Relaxed structures from a DFT study of MeOH adsorbed on bare TiN(100)

They can include metastable forms and reference structures, such as a clean host or a free molecule. Learned potentials proposed many of the starting structures, and made any amorphous part.

A slab (CH4N52OTi52), relaxed in r2SCAN+rVV10 with the first 52 atoms held:
110
Lattice="10.77 0 0 0 10.77 0 0 0 23" pbc="T T F"
N 0 0 5
Ti 2.071 0.414 5
N 4.142 0.828 5
Ti 6.213 1.243 5
N 8.285 1.657 5
Ti 10.356 2.071 5
N 1.657 2.485 5
Ti 3.728 2.9 5
N 5.799 3.314 5
Ti 7.87 3.728 5
N 9.941 4.142 5
Ti 1.243 4.557 5
N 3.314 4.971 5
Ti 5.385 5.385 5
N 7.456 5.799 5
Ti 9.527 6.213 5
N 0.828 6.628 5
Ti 2.9 7.042 5
N 4.971 7.456 5
Ti 7.042 7.87 5
N 9.113 8.285 5
Ti 0.414 8.699 5
N 2.485 9.113 5
Ti 4.557 9.527 5
N 6.628 9.941 5
Ti 8.699 10.356 5
Ti 0 0 7.112
N 2.071 0.414 7.112
Ti 4.142 0.828 7.112
N 6.213 1.243 7.112
Ti 8.285 1.657 7.112
N 10.356 2.071 7.112
Ti 1.657 2.485 7.112
N 3.728 2.9 7.112
Ti 5.799 3.314 7.112
N 7.87 3.728 7.112
Ti 9.941 4.142 7.112
N 1.243 4.557 7.112
Ti 3.314 4.971 7.112
N 5.385 5.385 7.112
Ti 7.456 5.799 7.112
N 9.527 6.213 7.112
Ti 0.828 6.628 7.112
N 2.9 7.042 7.112
Ti 4.971 7.456 7.112
N 7.042 7.87 7.112
Ti 9.113 8.285 7.112
N 0.414 8.699 7.112
Ti 2.485 9.113 7.112
N 4.557 9.527 7.112
Ti 6.628 9.941 7.112
N 8.699 10.356 7.112
Ti 2.072 0.412 9.218
N 4.141 0.828 9.238
Ti 6.212 1.243 9.22
N 8.285 1.657 9.238
Ti 10.355 2.075 9.219
N 1.656 2.488 9.238
Ti 3.728 2.899 9.22
N 5.799 3.315 9.238
Ti 7.869 3.729 9.221
N 9.941 4.144 9.239
Ti 1.241 4.569 9.222
N 3.313 4.971 9.24
Ti 5.383 5.385 9.219
N 7.459 5.8 9.243
Ti 9.541 6.215 9.234
N 0.829 6.627 9.24
Ti 2.885 7.039 9.232
N 4.968 7.455 9.24
Ti 7.043 7.87 9.219
N 9.114 8.284 9.238
Ti 0.416 8.686 9.226
N 2.485 9.112 9.237
Ti 4.557 9.527 9.221
N 6.627 9.941 9.238
Ti 8.698 10.357 9.22
N 0 10.768 9.239
Ti 10.769 0.006 11.225
Ti 4.141 0.83 11.229
Ti 8.284 1.655 11.228
Ti 1.657 2.484 11.226
Ti 5.8 3.314 11.229
Ti 9.941 4.135 11.227
Ti 3.317 4.966 11.229
Ti 7.449 5.799 11.231
Ti 4.97 7.455 11.228
Ti 9.106 8.293 11.224
Ti 2.487 9.119 11.225
Ti 6.625 9.941 11.228
Ti 0.844 6.624 11.299
N 2.071 0.414 11.385
N 6.213 1.243 11.384
N 10.355 2.071 11.384
N 3.729 2.898 11.383
N 7.869 3.727 11.383
N 1.247 4.543 11.36
N 5.386 5.384 11.386
N 9.518 6.212 11.402
N 2.908 7.044 11.39
N 7.04 7.872 11.384
N 0.411 8.71 11.373
N 4.557 9.529 11.384
N 8.697 10.357 11.385
O 0.671 6.578 13.545
H 10.475 6.573 13.605
H 0.825 8.588 14.092
H 2.289 7.585 14.231
C 1.212 7.607 14.382
H 0.985 7.401 15.429

A slab (CH4N52OTi52), relaxed in r2SCAN+rVV10 with the first 52 atoms held:
110
Lattice="10.77 0 0 0 10.77 0 0 0 23" pbc="T T F"
N 0 0 5
Ti 2.071 0.414 5
N 4.142 0.828 5
Ti 6.213 1.243 5
N 8.285 1.657 5
Ti 10.356 2.071 5
N 1.657 2.485 5
Ti 3.728 2.9 5
N 5.799 3.314 5
Ti 7.87 3.728 5
N 9.941 4.142 5
Ti 1.243 4.557 5
N 3.314 4.971 5
Ti 5.385 5.385 5
N 7.456 5.799 5
Ti 9.527 6.213 5
N 0.828 6.628 5
Ti 2.9 7.042 5
N 4.971 7.456 5
Ti 7.042 7.87 5
N 9.113 8.285 5
Ti 0.414 8.699 5
N 2.485 9.113 5
Ti 4.557 9.527 5
N 6.628 9.941 5
Ti 8.699 10.356 5
Ti 0 0 7.112
N 2.071 0.414 7.112
Ti 4.142 0.828 7.112
N 6.213 1.243 7.112
Ti 8.285 1.657 7.112
N 10.356 2.071 7.112
Ti 1.657 2.485 7.112
N 3.728 2.9 7.112
Ti 5.799 3.314 7.112
N 7.87 3.728 7.112
Ti 9.941 4.142 7.112
N 1.243 4.557 7.112
Ti 3.314 4.971 7.112
N 5.385 5.385 7.112
Ti 7.456 5.799 7.112
N 9.527 6.213 7.112
Ti 0.828 6.628 7.112
N 2.9 7.042 7.112
Ti 4.971 7.456 7.112
N 7.042 7.87 7.112
Ti 9.113 8.285 7.112
N 0.414 8.699 7.112
Ti 2.485 9.113 7.112
N 4.557 9.527 7.112
Ti 6.628 9.941 7.112
N 8.699 10.356 7.112
N 0 -0.001 9.239
Ti 2.072 0.414 9.22
N 4.143 0.828 9.238
Ti 6.213 1.243 9.22
N 8.286 1.654 9.239
Ti 10.356 2.07 9.219
N 1.656 2.485 9.238
Ti 3.728 2.899 9.22
N 5.8 3.313 9.238
Ti 7.871 3.729 9.218
N 9.94 4.145 9.242
Ti 1.242 4.556 9.221
N 3.313 4.971 9.238
Ti 5.384 5.385 9.22
N 7.456 5.8 9.238
Ti 9.525 6.227 9.234
N 0.827 6.628 9.239
Ti 2.896 7.042 9.219
N 4.973 7.456 9.239
Ti 7.055 7.873 9.227
N 9.114 8.285 9.24
Ti 0.402 8.697 9.222
N 2.483 9.113 9.238
Ti 4.559 9.528 9.218
N 6.629 9.941 9.237
Ti 8.701 10.341 9.232
Ti 0.005 0.003 11.229
Ti 4.141 0.828 11.229
Ti 8.285 1.656 11.228
Ti 1.657 2.487 11.229
Ti 5.799 3.311 11.228
Ti 9.942 4.136 11.231
Ti 3.316 4.97 11.228
Ti 7.448 5.792 11.224
Ti 0.836 6.628 11.227
Ti 4.965 7.455 11.225
Ti 2.487 9.113 11.226
Ti 6.622 9.943 11.225
Ti 9.117 8.3 11.299
N 2.073 0.415 11.383
N 6.212 1.243 11.384
N 10.357 2.072 11.386
N 3.728 2.899 11.384
N 7.868 3.726 11.384
N 1.244 4.555 11.383
N 5.384 5.383 11.384
N 9.529 6.204 11.402
N 2.899 7.041 11.384
N 7.031 7.867 11.374
N 0.428 8.703 11.36
N 4.557 9.528 11.385
N 8.697 10.364 11.39
O 9.163 8.134 13.545
H 9.136 7.17 13.612
H 7.161 8.369 14.089
H 8.221 9.792 14.233
C 8.155 8.715 14.382
H 8.351 8.478 15.429

A slab (CH4N52OTi52), relaxed in rev-vdW-DF2 with the first 52 atoms held:
110
Lattice="10.7851 0 0 0 10.7851 0 0 0 23.0322" pbc="T T F"
N 0 0 5.007
Ti 2.074 0.415 5.007
N 4.148 0.829 5.007
Ti 6.222 1.245 5.007
N 8.297 1.659 5.007
Ti 10.37 2.074 5.007
N 1.659 2.489 5.007
Ti 3.733 2.904 5.007
N 5.807 3.319 5.007
Ti 7.881 3.733 5.007
N 9.955 4.148 5.007
Ti 1.245 4.563 5.007
N 3.319 4.978 5.007
Ti 5.393 5.393 5.007
N 7.466 5.807 5.007
Ti 9.54 6.222 5.007
N 0.829 6.637 5.007
Ti 2.904 7.052 5.007
N 4.978 7.466 5.007
Ti 7.052 7.881 5.007
N 9.126 8.297 5.007
Ti 0.415 8.711 5.007
N 2.489 9.126 5.007
Ti 4.563 9.54 5.007
N 6.637 9.955 5.007
Ti 8.711 10.37 5.007
Ti 0 0 7.122
N 2.074 0.415 7.122
Ti 4.148 0.829 7.122
N 6.222 1.245 7.122
Ti 8.297 1.659 7.122
N 10.37 2.074 7.122
Ti 1.659 2.489 7.122
N 3.733 2.904 7.122
Ti 5.807 3.319 7.122
N 7.881 3.733 7.122
Ti 9.955 4.148 7.122
N 1.245 4.563 7.122
Ti 3.319 4.978 7.122
N 5.393 5.393 7.122
Ti 7.466 5.807 7.122
N 9.54 6.222 7.122
Ti 0.829 6.637 7.122
N 2.904 7.052 7.122
Ti 4.978 7.466 7.122
N 7.052 7.881 7.122
Ti 9.126 8.297 7.122
N 0.415 8.711 7.122
Ti 2.489 9.126 7.122
N 4.563 9.54 7.122
Ti 6.637 9.955 7.122
N 8.711 10.37 7.122
Ti 2.074 0.414 9.23
Ti 6.223 1.242 9.227
Ti 10.37 2.073 9.229
Ti 3.733 2.906 9.226
Ti 7.881 3.732 9.23
Ti 1.243 4.564 9.229
Ti 5.391 5.405 9.236
N 7.466 5.807 9.25
Ti 9.54 6.223 9.228
Ti 2.918 7.055 9.243
Ti 7.037 7.879 9.241
Ti 0.416 8.71 9.228
Ti 4.565 9.528 9.232
Ti 8.712 10.37 9.229
N 4.149 0.827 9.252
N 8.296 1.659 9.251
N 1.659 2.489 9.251
N 5.807 3.321 9.252
N 9.955 4.149 9.251
N 3.318 4.979 9.252
N 0.833 6.638 9.256
N 4.978 7.467 9.252
N 9.123 8.296 9.253
N 2.49 9.126 9.252
N 6.637 9.955 9.253
N 0 10.784 9.251
Ti 10.784 -0.001 11.243
Ti 4.148 0.833 11.24
Ti 8.296 1.66 11.244
Ti 1.659 2.486 11.243
Ti 5.807 3.314 11.24
Ti 9.958 4.147 11.243
Ti 3.314 4.968 11.239
Ti 7.473 5.802 11.238
Ti 0.823 6.637 11.246
Ti 9.125 8.297 11.243
Ti 2.487 9.132 11.242
Ti 6.636 9.962 11.243
Ti 4.991 7.474 11.311
N 2.073 0.415 11.397
N 6.223 1.245 11.397
N 10.37 2.074 11.397
N 3.732 2.904 11.398
N 7.882 3.732 11.398
N 1.243 4.561 11.397
N 5.396 5.382 11.389
N 9.541 6.221 11.4
N 2.895 7.049 11.416
N 7.06 7.883 11.405
N 0.414 8.712 11.398
N 4.561 9.555 11.374
N 8.712 10.372 11.397
H 3.914 7.07 13.645
O 4.808 7.461 13.574
H 5.791 5.694 14.149
H 6.708 7.231 14.276
C 5.73 6.758 14.427
H 5.429 6.862 15.48

A slab (CH4N52OTi52), relaxed in vdW-DF2 with the first 52 atoms held:
110
Lattice="11.0371 0 0 0 11.0371 0 0 0 23.5704" pbc="T T F"
N 0 0 5.124
Ti 2.122 0.424 5.124
N 4.245 0.849 5.124
Ti 6.367 1.274 5.124
N 8.491 1.698 5.124
Ti 10.613 2.122 5.124
N 1.698 2.547 5.124
Ti 3.821 2.972 5.124
N 5.943 3.396 5.124
Ti 8.065 3.821 5.124
N 10.188 4.245 5.124
Ti 1.274 4.67 5.124
N 3.396 5.094 5.124
Ti 5.519 5.519 5.124
N 7.641 5.943 5.124
Ti 9.763 6.367 5.124
N 0.849 6.792 5.124
Ti 2.972 7.217 5.124
N 5.094 7.641 5.124
Ti 7.217 8.065 5.124
N 9.339 8.491 5.124
Ti 0.424 8.915 5.124
N 2.547 9.339 5.124
Ti 4.67 9.763 5.124
N 6.792 10.188 5.124
Ti 8.915 10.613 5.124
Ti 0 0 7.288
N 2.122 0.424 7.288
Ti 4.245 0.849 7.288
N 6.367 1.274 7.288
Ti 8.491 1.698 7.288
N 10.613 2.122 7.288
Ti 1.698 2.547 7.288
N 3.821 2.972 7.288
Ti 5.943 3.396 7.288
N 8.065 3.821 7.288
Ti 10.188 4.245 7.288
N 1.274 4.67 7.288
Ti 3.396 5.094 7.288
N 5.519 5.519 7.288
Ti 7.641 5.943 7.288
N 9.763 6.367 7.288
Ti 0.849 6.792 7.288
N 2.972 7.217 7.288
Ti 5.094 7.641 7.288
N 7.217 8.065 7.288
Ti 9.339 8.491 7.288
N 0.424 8.915 7.288
Ti 2.547 9.339 7.288
N 4.67 9.763 7.288
Ti 6.792 10.188 7.288
N 8.915 10.613 7.288
Ti 2.122 0.424 9.447
Ti 6.368 1.27 9.444
Ti 10.612 2.122 9.447
Ti 3.82 2.975 9.443
Ti 8.066 3.818 9.447
Ti 1.272 4.671 9.447
Ti 9.762 6.369 9.445
Ti 0.427 8.914 9.446
Ti 8.916 10.612 9.447
N 4.245 0.847 9.479
N 8.489 1.697 9.478
N 1.698 2.547 9.478
N 5.942 3.398 9.48
N 10.188 4.246 9.478
N 3.396 5.096 9.48
Ti 5.515 5.536 9.458
N 7.641 5.943 9.477
N 0.852 6.793 9.484
Ti 2.99 7.22 9.464
N 5.094 7.641 9.479
Ti 7.197 8.063 9.463
N 9.335 8.489 9.481
N 2.548 9.339 9.479
Ti 4.672 9.746 9.454
N 6.792 10.187 9.48
N 0 11.036 9.478
Ti 4.245 0.852 11.511
Ti 8.49 1.7 11.514
Ti 1.698 2.542 11.513
Ti 5.942 3.392 11.511
Ti 10.193 4.244 11.514
Ti 3.388 5.082 11.51
Ti 7.651 5.935 11.507
Ti 0.842 6.794 11.518
Ti 9.336 8.491 11.514
Ti 2.543 9.347 11.512
Ti 6.792 10.197 11.514
Ti 11.034 11.036 11.514
N 5.523 5.505 11.646
Ti 5.108 7.648 11.593
N 4.667 9.779 11.63
N 2.121 0.425 11.652
N 6.368 1.274 11.653
N 10.612 2.122 11.652
N 3.819 2.971 11.654
N 8.066 3.819 11.654
N 1.272 4.667 11.652
N 9.764 6.366 11.656
N 2.96 7.214 11.669
N 7.225 8.067 11.664
N 0.422 8.916 11.653
N 8.916 10.614 11.652
O 4.911 7.644 13.909
H 4.013 7.283 14.028
H 5.89 5.897 14.581
H 6.811 7.425 14.644
C 5.841 6.963 14.814
H 5.529 7.118 15.847

A slab (CH4N52OTi52), relaxed in RPBE with the first 52 atoms held:
110
Lattice="10.896 0 0 0 10.896 0 0 0 23.2691" pbc="T T F"
N 0 0 5.058
Ti 2.095 0.419 5.058
N 4.191 0.838 5.058
Ti 6.286 1.258 5.058
N 8.382 1.676 5.058
Ti 10.477 2.095 5.058
N 1.676 2.514 5.058
Ti 3.772 2.934 5.058
N 5.867 3.353 5.058
Ti 7.962 3.772 5.058
N 10.057 4.191 5.058
Ti 1.258 4.61 5.058
N 3.353 5.029 5.058
Ti 5.448 5.448 5.058
N 7.543 5.867 5.058
Ti 9.639 6.286 5.058
N 0.838 6.706 5.058
Ti 2.934 7.124 5.058
N 5.029 7.543 5.058
Ti 7.124 7.962 5.058
N 9.22 8.382 5.058
Ti 0.419 8.801 5.058
N 2.514 9.22 5.058
Ti 4.61 9.639 5.058
N 6.706 10.057 5.058
Ti 8.801 10.477 5.058
Ti 0 0 7.195
N 2.095 0.419 7.195
Ti 4.191 0.838 7.195
N 6.286 1.258 7.195
Ti 8.382 1.676 7.195
N 10.477 2.095 7.195
Ti 1.676 2.514 7.195
N 3.772 2.934 7.195
Ti 5.867 3.353 7.195
N 7.962 3.772 7.195
Ti 10.057 4.191 7.195
N 1.258 4.61 7.195
Ti 3.353 5.029 7.195
N 5.448 5.448 7.195
Ti 7.543 5.867 7.195
N 9.639 6.286 7.195
Ti 0.838 6.706 7.195
N 2.934 7.124 7.195
Ti 5.029 7.543 7.195
N 7.124 7.962 7.195
Ti 9.22 8.382 7.195
N 0.419 8.801 7.195
Ti 2.514 9.22 7.195
N 4.61 9.639 7.195
Ti 6.706 10.057 7.195
N 8.801 10.477 7.195
Ti 2.095 0.418 9.328
N 4.191 0.836 9.344
Ti 6.287 1.255 9.325
N 8.381 1.676 9.344
Ti 10.476 2.094 9.328
N 1.677 2.514 9.343
Ti 3.772 2.936 9.325
N 5.866 3.355 9.344
Ti 7.962 3.77 9.328
N 10.058 4.191 9.344
Ti 1.256 4.611 9.328
N 3.353 5.031 9.344
Ti 5.446 5.461 9.336
N 7.543 5.867 9.344
Ti 9.637 6.287 9.327
N 0.841 6.706 9.347
Ti 2.947 7.127 9.342
Ti 7.11 7.96 9.339
N 9.217 8.381 9.345
Ti 0.421 8.8 9.327
N 2.516 9.219 9.345
Ti 4.612 9.626 9.332
N 6.705 10.057 9.345
Ti 8.801 10.477 9.328
N 0 10.895 9.344
N 5.029 7.543 9.356
Ti 4.191 0.841 11.346
Ti 8.381 1.677 11.35
Ti 1.676 2.51 11.349
Ti 5.867 3.349 11.346
Ti 10.061 4.189 11.349
Ti 3.348 5.017 11.345
Ti 7.551 5.862 11.347
Ti 9.217 8.383 11.349
Ti 2.512 9.228 11.348
Ti 10.894 10.895 11.349
Ti 0.83 6.706 11.35
Ti 5.045 7.549 11.422
Ti 6.705 10.065 11.35
N 2.094 0.419 11.522
N 6.287 1.258 11.522
N 10.477 2.095 11.523
N 3.771 2.934 11.524
N 7.963 3.77 11.523
N 1.256 4.607 11.523
N 5.452 5.436 11.515
N 9.639 6.285 11.525
N 2.922 7.121 11.541
N 7.133 7.965 11.526
N 0.417 8.802 11.523
N 4.608 9.653 11.499
N 8.802 10.479 11.522
H 3.854 7.209 13.805
O 4.758 7.569 13.853
H 5.581 5.763 14.582
C 5.513 6.832 14.84
H 6.521 7.264 14.849
H 5.063 6.948 15.838
